Computed properties of Ca4ZnCu5Ga2 (Amm2)

This crystal was modelled from Ca2Zn3Al (P63/mmc; itself a constructed crystal) by replacing 83.3% of the Zn by Cu in an ordered pattern, then replacing Al by Ga.

We optimised the atoms and lattice with plane-wave r2SCAN in our DFT code, keeping the symmetry. We then ran the hybrid HSE06 (our DFT code) on the result. For comparison we relaxed it with PBEsol (our DFT code) and the machine-learned potential PET-OMAD-S.

Computing times, on virtual CPUs of a shared AMD EPYC server
Method | k-points | One run
r2SCAN (our DFT code) | 7×7×4 | 2.8 min on 1 CPU
r2SCAN (VASP) | 7×7×4 | not given
PBEsol (our DFT code) | 7×7×4 | 91 s on 1 CPU
r2SCAN+D3(BJ) (our DFT code) | 7×7×4 | 1.9 min on 1 CPU
HSE06 (our DFT code) | 7×7×4 | 2 min on 8 CPUs
HISS (our DFT code) | 7×7×4 | 1.9 min on 8 CPUs
PET-OMAD-S | n/a | under 1 s on 1 CPU
One run is the wall time to compute the 12-atom cell from scratch, at fixed geometry with those k-points, plus any analysis of its bands, orbitals and charges, which differs between methods.

HSE06 tends to make a metal's bands too wide and its moments too large, so a GGA is often nearer to measurement. The density of states is a broadened average over interpolated bands, and can be 20% or more from the value at the Fermi level itself.

Method | Formation energy (eV/atom) | Volume per atom (Å³) | Bulk modulus (GPa) | Density of states within 0.4 eV of E_F (states/eV per atom)
r2SCAN | −0.257 | 17.94 | n/a | 0.41
HSE06 | n/a | n/a | n/a | 0.34
PBEsol | −0.254 | 17.48 | n/a | 0.44
PET-OMAD-S | −0.247 | 17.54 | 63 | n/a

It has no band gap in r2SCAN. It has none in HSE06 or HISS either.

At 0 K, PET-OMAD-S finds no imaginary vibration in a supercell of 48 atoms.

The crystal is orthorhombic (Amm2). Its primitive cell in POSCAR format:
Ca4ZnCu5Ga2
1.0
5.4138 0 0
-2.7069 4.6524 0
0 0 8.5462
Ga Ca Cu Zn
2 4 5 1
Direct
0.9982 0.9964 0.0028
0.9982 0.9964 0.4972
0.3344 0.6688 0.0606
0.6665 0.3329 0.9446
0.6665 0.3329 0.5554
0.3344 0.6688 0.4394
0.8334 0.6668 0.25
0.1632 0.833 0.75
0.8351 0.1664 0.25
0.3313 0.1664 0.25
0.6698 0.833 0.75
0.1691 0.3383 0.75